Relaxed surfaces of Sr2Al2C2O (R-3m)

Miller indices refer to the conventional cell with roughly a = 3.6 Å, c = 27.8 Å. A slab's termination, or an adsorbate's site, needn't be the most stable one. Unless it was free, the lattice is the bulk crystal's, which may come from another functional.

A (01-15) slab (8 Al, 8 C, 4 O and 8 Sr atoms), relaxed in r2SCAN:
28
Lattice="3.5496 0 0 1.7748 10.8774 0 0 0 25.2185" pbc="T T F"
Al 3.55 3.581 8.081
Sr 3.55 0.429 8.23
C 1.775 2.687 8.443
Sr 1.775 7.635 8.548
O 3.55 9.52 8.493
C 3.55 5.387 8.93
Al 1.775 4.584 9.569
Al 1.775 2.071 10.458
Sr 3.55 9.797 10.97
C 3.55 1.181 11.058
O 1.775 7.983 11.144
C 1.775 3.932 11.524
Sr 3.55 6.217 11.487
Al 3.55 3.057 12.154
Al 3.55 0.581 13.065
Sr 1.775 8.298 13.731
C 3.55 10.584 13.694
O 3.55 6.532 14.074
C 3.55 2.456 14.161
Sr 1.775 4.719 14.249
Al 1.775 1.567 14.761
Al 3.55 9.931 15.65
C 1.775 9.129 16.288
O 1.775 4.995 16.726
Sr 3.55 6.881 16.67
C 1.775 0.951 16.776
Sr 3.55 3.209 16.989
Al 3.55 0.057 17.137
